Relaxed structures from a DFT study of an O vacancy holding one H in amorphous Ga2O3

They can include metastable forms and reference structures, such as a clean host or a free molecule. Learned potentials proposed many of the starting structures, and made any amorphous part.

A periodic cell (Ga72HO107, charge +1), relaxed in HSE06:
180
Lattice="12.9124 0 0 0 12.9124 0 0 0 12.9124" pbc="T T T"
Ga 10.182 6.544 0.132
O 4.184 6.872 0.126
O 8.621 7.421 0.108
O 4.77 3.085 0.153
Ga 0.3 3.283 0.671
O 0.282 8.847 0.73
O 11.348 3.3 0.942
O 0.951 1.611 0.97
Ga 7.916 2.073 0.96
O 7.469 10.273 1.001
Ga 8.257 11.922 0.957
O 7.049 0.44 1.084
O 9.255 4.908 1.122
Ga 7.46 5.106 1.346
Ga 0.802 10.504 1.267
O 11.438 6.207 1.437
Ga 0.38 6.374 1.355
O 2.618 10.846 1.403
Ga 4.039 9.676 1.574
O 0.112 12.209 1.612
Ga 3.509 12.447 1.613
Ga 10.874 0.384 1.658
O 1.018 4.604 1.729
O 4.384 4.99 1.773
O 9.933 11.692 1.761
O 6.945 3.349 1.887
Ga 5.053 3.2 2.002
O 9.27 1.466 2.056
Ga 4.718 6.947 2.068
O 5.571 8.728 2.076
O 4.746 1.262 2.188
O 3.118 8.146 2.232
O 4.972 11.405 2.196
Ga 10.689 4.507 2.28
O 6.727 6.358 2.416
Ga 6.121 12.827 2.61
Ga 0.703 0.808 2.727
Ga 6.869 9.847 2.837
O 2.527 0.193 3
O 11.744 1.037 3.092
O 0.494 7.067 3.087
O 7.638 11.75 3.125
O 0.898 10.027 3.204
Ga 1.742 8.401 3.375
Ga 9.416 11.052 3.446
Ga 0.779 4.234 3.535
O 9.613 3.633 3.645
O 8.61 9.4 3.59
O 1.253 2.477 3.711
O 11.961 4.842 3.687
Ga 8.89 1.972 3.834
O 4.347 3.196 3.787
Ga 3.759 1.367 3.887
O 9.814 6.411 3.972
O 4.641 6.484 3.976
Ga 11.77 6.766 4.05
Ga 6.466 6.341 4.22
O 5.325 0.099 4.351
Ga 3.813 4.888 4.357
O 11.152 8.525 4.356
Ga 1.487 11.279 4.436
O 10.863 11.313 4.541
O 2.004 5.156 4.578
O 5.985 10.089 4.585
O 0.567 12.857 4.605
O 7.2 2.035 4.671
Ga 9.239 8.049 4.741
Ga 9.174 4.934 4.821
Ga 11.551 0.239 4.871
O 7.326 4.86 4.932
O 3.158 10.59 4.88
O 9.715 0.809 4.97
Ga 4.773 11.367 5.031
O 7.277 7.658 5.157
O 2.171 8.023 5.174
Ga 1.209 1.705 5.431
Ga 11.746 9.885 5.396
O 2.976 1.047 5.521
O 12.287 1.823 5.741
Ga 6.27 3.467 5.666
Ga 6.332 0.744 5.836
O 0.526 10.461 5.804
O 4.842 4.725 5.933
Ga 1.46 6.485 5.865
O 12.509 6.461 5.869
Ga 6.429 9.017 6.021
Ga 2.938 9.267 6.362
O 5.265 2.072 6.511
O 9.852 4.721 6.513
O 9.568 7.65 6.493
O 5.18 12.105 6.742
Ga 9.429 0.491 6.776
O 1.847 2.85 6.796
O 4.689 8.705 6.804
O 7.668 0.005 6.856
O 11.043 12.483 6.941
Ga 11.383 5.62 7.096
O 7.521 9.989 7.135
Ga 3.505 1.997 7.151
O 7.387 3.271 7.217
O 11.779 9.404 7.234
Ga 11.802 2.501 7.324
O 2.341 5.676 7.27
O 2.506 10.726 7.488
O 12.443 4.208 7.604
Ga 4.182 5.283 7.552
Ga 0.639 10.1 7.638
O 10.044 2.005 7.693
O 1.593 8.439 7.749
Ga 8.436 4.689 7.791
Ga 6.649 11.482 7.754
H 6.866 2.919 7.949
Ga 10.52 8.254 7.855
Ga 1.412 4.194 7.997
O 3.82 3.646 8.349
O 3.151 0.618 8.366
Ga 3.747 11.702 8.37
O 5.173 6.462 8.487
Ga 11.864 12.73 8.564
O 12.624 1.532 8.677
Ga 7.072 6.469 8.666
O 10.878 6.521 8.651
Ga 4.984 8.63 8.686
O 5.158 10.556 8.804
O 6.795 8.306 8.948
O 0.126 11.34 9.002
O 9.775 9.123 9.238
Ga 8.005 9.687 9.232
O 9.327 4.014 9.299
O 7.684 11.562 9.295
Ga 1.863 7.849 9.461
Ga 9.843 2.017 9.556
O 1.404 3.559 9.674
O 10.552 0.136 9.812
O 1.257 6.213 9.761
O 8.15 1.407 9.873
Ga 9.863 5.641 10.006
O 3.647 8.265 10.01
Ga 2.517 0.683 10.139
Ga 4.248 3.571 10.132
O 6.068 3.777 10.136
O 8.188 6.432 10.274
O 3.213 11.856 10.256
Ga 0.049 2.494 10.401
O 0.708 8.927 10.558
Ga 0.162 10.687 10.746
O 3.675 1.94 10.786
O 11.094 2.63 10.819
Ga 7.373 12.64 10.804
Ga 7.229 2.648 10.872
O 0.904 0.925 11.024
Ga 1.547 5.052 11.117
Ga 10.133 9.193 11.09
O 8.39 9.689 11.156
O 3.452 4.815 11.287
O 11.241 10.685 11.271
O 6.293 1.142 11.489
Ga 10.466 12.365 11.492
O 6.12 11.333 11.564
O 10.469 5.254 11.671
Ga 4.334 8.105 11.745
O 6.182 8.204 11.657
Ga 4.274 11.361 11.663
O 11.111 7.843 11.811
O 0.444 3.745 11.867
Ga 7.375 6.807 11.883
Ga 0.047 8.026 12.051
O 8.742 12.378 12.091
O 0.89 11.392 12.218
Ga 4.678 1.479 12.266
O 8.538 2.81 12.291
Ga 10.319 3.523 12.296
Ga 6.93 9.783 12.253
O 0.91 6.452 12.497
O 4.133 9.748 12.541
O 6.517 5.344 12.644
Ga 0.383 0.178 12.766
O 11.382 0.447 12.762
Ga 4.583 5.035 12.792
O 3.824 12.849 12.752

A periodic cell (Ga72HO107, charge +1), relaxed in r2SCAN:
180
Lattice="12.9124 0 0 0 12.9124 0 0 0 12.9124" pbc="T T T"
O 4.217 6.893 0.044
O 4.799 3.079 0.141
Ga 0.276 3.357 0.728
O 0.404 8.757 0.794
Ga 7.913 2.083 0.861
O 11.317 3.433 0.917
O 0.889 1.667 0.974
O 9.263 5.189 1.08
O 7.414 10.319 1.069
Ga 8.216 11.981 1.076
O 7.044 0.508 1.158
Ga 3.776 9.369 1.231
O 11.525 6.272 1.348
Ga 0.896 10.498 1.278
Ga 7.468 5.147 1.403
Ga 0.46 6.551 1.419
O 2.759 10.827 1.483
Ga 10.924 0.331 1.601
O 0.22 12.209 1.634
O 4.52 5.055 1.72
O 9.976 11.641 1.723
Ga 3.791 12.392 1.704
O 6.99 3.402 1.817
O 1.026 4.708 1.753
O 9.402 1.506 1.856
Ga 5.076 3.22 1.991
Ga 4.746 6.962 2.022
O 5.357 8.844 2.031
O 2.916 7.921 2.09
O 4.87 1.329 2.284
Ga 10.672 4.677 2.256
O 6.771 6.502 2.395
O 5.239 11.638 2.606
Ga 0.794 0.862 2.706
Ga 6.564 10.161 2.846
O 2.619 0.256 2.941
Ga 6.383 0.292 2.959
O 11.77 1.066 3.027
O 0.417 7.139 3.194
O 0.958 10.041 3.217
O 7.77 11.847 3.169
Ga 1.745 8.39 3.416
Ga 9.438 10.985 3.415
O 9.521 3.749 3.535
Ga 9.087 1.981 3.632
O 4.093 3.295 3.618
Ga 0.749 4.367 3.577
O 8.522 9.427 3.615
O 1.168 2.578 3.722
O 11.906 4.914 3.701
Ga 3.78 1.446 3.881
O 4.592 6.557 3.916
O 7.32 1.664 4.024
O 9.765 6.438 4.015
Ga 6.415 6.44 4.195
Ga 11.713 6.809 4.166
Ga 3.688 4.971 4.257
O 11.097 8.574 4.425
Ga 1.459 11.301 4.469
O 10.875 11.382 4.521
O 0.608 12.904 4.554
O 5.339 0.378 4.697
O 1.918 5.322 4.653
Ga 9.141 8.094 4.747
O 5.96 10.222 4.733
Ga 11.622 0.287 4.761
Ga 9.094 4.947 4.855
O 9.868 1.001 4.989
O 7.238 4.986 4.988
O 3.178 10.809 4.98
Ga 4.826 11.604 5.15
O 7.178 7.741 5.169
O 2.234 8.128 5.21
Ga 1.244 1.862 5.441
O 2.967 1.166 5.517
Ga 11.663 9.957 5.461
Ga 6.636 1.408 5.755
O 12.344 1.781 5.837
O 4.571 4.748 5.845
O 12.486 6.451 5.946
O 0.483 10.484 5.861
Ga 1.426 6.691 6.074
Ga 6.407 9.067 6.104
Ga 3.062 9.422 6.25
Ga 6.256 4.118 6.379
O 10.018 4.595 6.448
O 7.737 2.962 6.513
O 9.399 7.647 6.499
O 7.677 0.146 6.709
Ga 9.488 0.449 6.694
O 5.337 2.384 6.683
O 1.859 3.009 6.831
O 4.67 8.715 6.899
O 10.956 12.345 7.007
Ga 3.525 2.085 7.105
O 5.015 11.841 7.056
Ga 11.482 5.511 7.169
O 11.624 9.418 7.273
O 7.435 10.045 7.287
O 2.374 5.83 7.408
Ga 12.055 2.395 7.483
Ga 4.122 5.316 7.493
Ga 9.051 3.492 7.59
O 5.978 5.525 7.745
O 1.215 8.121 7.708
Ga 0.571 9.894 7.656
O 2.478 10.422 7.701
Ga 6.755 11.738 7.653
O 10.133 1.955 7.804
O 12.498 4.137 7.884
Ga 10.381 8.2 7.854
O 3.071 0.7 8.266
Ga 1.564 4.21 8.307
O 3.678 3.822 8.487
Ga 3.577 11.759 8.465
O 10.825 6.456 8.619
Ga 11.819 12.473 8.606
O 12.54 1.27 8.814
Ga 4.788 8.941 8.763
O 6.497 8.259 8.974
O 0.091 11.136 9.037
Ga 7.836 9.65 9.235
O 9.061 3.958 9.313
Ga 6.469 6.353 9.309
Ga 1.752 7.53 9.345
O 9.558 8.886 9.31
O 7.488 11.603 9.311
O 4.746 10.593 9.457
O 1.533 2.926 9.645
Ga 9.965 1.601 9.737
O 1.299 5.777 9.719
O 8.187 1.342 9.819
O 3.579 7.897 9.803
Ga 9.715 5.591 9.86
O 10.529 12.743 9.911
Ga 2.403 1.015 10.021
Ga 4.315 3.565 10.198
O 6.112 3.877 10.187
O 8.08 6.405 10.197
O 2.929 12.096 10.263
H 5.309 6.274 10.356
Ga 0.02 2.395 10.544
O 0.831 8.773 10.52
O 3.847 1.892 10.753
O 11.084 2.571 10.827
Ga 7.326 2.697 10.75
Ga 0.151 10.52 10.778
Ga 7.331 12.638 10.879
O 8.311 9.888 11.115
O 0.881 0.875 11.152
Ga 9.936 8.95 11.2
O 11.203 10.419 11.337
O 3.458 4.777 11.361
Ga 1.616 5.096 11.394
Ga 4.175 11.321 11.394
O 6.412 1.24 11.542
O 10.387 5.226 11.524
Ga 4.364 7.998 11.541
Ga 10.439 12.067 11.637
O 11.285 7.73 11.687
O 6.203 8.303 11.747
O 6.033 11.442 11.691
O 0.44 3.767 11.871
Ga 7.422 6.924 11.895
Ga 0.133 8.025 12.06
O 8.567 2.873 12.228
O 8.72 12.398 12.167
Ga 4.747 1.41 12.303
Ga 10.313 3.546 12.26
O 3.867 9.644 12.254
Ga 6.899 9.923 12.289
O 0.842 11.229 12.28
O 1.06 6.483 12.53
O 8.931 7.712 12.544
O 11.423 0.31 12.72
O 6.626 5.459 12.663
Ga 0.439 0.109 12.79
Ga 4.694 5.048 12.768
O 3.911 12.776 12.804
Ga 10.319 6.541 12.903

A periodic cell (Ga72HO107, charge +1), relaxed in HSE06:
180
Lattice="12.9124 0 0 0 12.9124 0 0 0 12.9124" pbc="T T T"
O 4.224 6.902 0.043
O 4.813 3.081 0.138
Ga 0.263 3.358 0.719
O 0.409 8.767 0.794
Ga 7.927 2.101 0.889
O 11.308 3.455 0.902
O 0.858 1.669 0.968
O 9.255 5.208 1.09
O 7.411 10.319 1.065
Ga 8.211 11.975 1.077
O 7.074 0.52 1.167
Ga 3.78 9.369 1.232
O 11.514 6.278 1.345
Ga 0.906 10.499 1.275
Ga 7.461 5.163 1.399
Ga 0.443 6.531 1.424
O 2.767 10.828 1.476
Ga 10.914 0.339 1.6
O 0.241 12.206 1.624
O 4.53 5.059 1.708
O 9.967 11.654 1.736
Ga 3.793 12.391 1.697
O 6.995 3.421 1.821
O 1.009 4.699 1.755
O 9.416 1.527 1.873
Ga 5.082 3.229 1.985
Ga 4.75 6.964 2.022
O 5.356 8.851 2.034
O 2.93 7.928 2.098
O 4.904 1.347 2.292
Ga 10.665 4.686 2.253
O 6.763 6.505 2.401
O 5.244 11.652 2.59
Ga 0.802 0.857 2.693
Ga 6.552 10.175 2.842
O 2.636 0.304 2.9
Ga 6.392 0.295 2.959
O 11.779 1.047 3.02
O 0.415 7.139 3.187
O 0.979 10.034 3.215
O 7.764 11.839 3.167
Ga 1.748 8.38 3.412
Ga 9.434 10.987 3.419
O 9.526 3.756 3.544
Ga 9.099 1.989 3.649
O 4.074 3.303 3.598
Ga 0.742 4.365 3.578
O 8.529 9.433 3.624
O 1.14 2.578 3.73
O 11.904 4.925 3.69
Ga 3.795 1.455 3.867
O 4.593 6.544 3.911
O 7.338 1.653 4.035
O 9.769 6.447 4.029
Ga 6.412 6.445 4.198
Ga 11.715 6.814 4.17
Ga 3.684 4.968 4.258
O 11.102 8.574 4.438
Ga 1.45 11.277 4.483
O 10.867 11.383 4.534
O 0.624 12.888 4.525
O 1.915 5.322 4.644
Ga 11.636 0.277 4.743
O 5.346 0.376 4.696
Ga 9.141 8.1 4.747
O 5.949 10.236 4.731
Ga 9.093 4.957 4.855
O 9.89 1.007 4.995
O 7.242 5.002 4.999
O 3.175 10.818 4.994
O 7.167 7.752 5.163
O 2.227 8.129 5.213
Ga 4.822 11.614 5.169
Ga 1.255 1.851 5.433
O 2.977 1.165 5.498
Ga 11.649 9.957 5.477
Ga 6.639 1.41 5.757
O 4.573 4.746 5.841
O 12.372 1.717 5.867
O 12.489 6.445 5.947
O 0.47 10.481 5.869
Ga 1.427 6.685 6.071
Ga 6.404 9.081 6.095
Ga 3.059 9.422 6.252
Ga 6.256 4.125 6.38
O 10.018 4.6 6.444
O 7.727 2.971 6.524
O 9.377 7.686 6.502
O 7.683 0.155 6.713
Ga 9.495 0.443 6.69
O 5.335 2.386 6.672
O 1.875 2.993 6.824
O 4.67 8.733 6.9
O 10.924 12.313 7.04
Ga 3.53 2.064 7.095
O 5.02 11.853 7.065
Ga 11.489 5.497 7.165
O 11.632 9.4 7.278
O 7.421 10.052 7.287
O 2.365 5.811 7.397
Ga 12.061 2.373 7.489
Ga 4.11 5.294 7.488
Ga 9.06 3.488 7.58
O 5.959 5.519 7.748
O 1.234 8.126 7.72
Ga 0.571 9.888 7.66
O 2.474 10.432 7.694
Ga 6.76 11.746 7.652
O 10.136 1.95 7.798
O 12.507 4.119 7.858
Ga 10.379 8.195 7.854
O 3.077 0.698 8.269
Ga 1.571 4.192 8.296
O 3.671 3.82 8.496
Ga 3.575 11.758 8.47
O 10.82 6.447 8.603
Ga 11.804 12.459 8.619
O 12.517 1.257 8.829
Ga 4.786 8.946 8.761
O 6.494 8.268 8.969
O 0.078 11.122 9.041
Ga 7.838 9.653 9.228
O 9.088 3.957 9.296
Ga 6.468 6.37 9.29
O 9.555 8.879 9.307
O 7.483 11.601 9.31
Ga 1.755 7.535 9.358
O 4.734 10.592 9.456
O 1.516 2.912 9.629
Ga 9.972 1.604 9.734
O 1.316 5.782 9.724
O 8.199 1.345 9.839
Ga 9.712 5.588 9.849
O 3.585 7.905 9.81
O 10.527 12.748 9.927
Ga 2.405 1.018 10.023
Ga 4.314 3.569 10.203
O 6.109 3.858 10.2
O 8.075 6.399 10.178
O 2.946 12.108 10.266
H 5.319 6.27 10.356
O 0.825 8.764 10.534
Ga 0.02 2.391 10.552
O 3.832 1.906 10.763
O 11.085 2.571 10.832
Ga 7.315 2.677 10.767
Ga 0.138 10.507 10.78
Ga 7.331 12.626 10.881
O 8.309 9.878 11.105
O 0.887 0.881 11.159
Ga 9.934 8.946 11.194
O 11.193 10.416 11.332
O 3.458 4.777 11.37
Ga 1.619 5.104 11.397
Ga 4.181 11.322 11.396
O 6.398 1.218 11.526
O 10.367 5.232 11.521
Ga 4.37 8.008 11.545
Ga 10.432 12.061 11.641
O 11.283 7.735 11.698
O 6.207 8.303 11.741
O 6.036 11.427 11.683
O 0.454 3.766 11.867
Ga 7.42 6.922 11.873
Ga 0.127 8.022 12.075
O 8.56 2.873 12.241
Ga 10.303 3.552 12.249
O 8.715 12.375 12.168
Ga 4.744 1.417 12.297
O 3.876 9.648 12.259
Ga 6.907 9.917 12.286
O 0.827 11.229 12.271
O 1.048 6.478 12.541
O 8.927 7.707 12.523
O 11.416 0.293 12.727
O 6.627 5.472 12.661
Ga 0.43 0.104 12.786
Ga 4.7 5.056 12.764
O 3.931 12.778 12.804
Ga 10.309 6.543 12.901
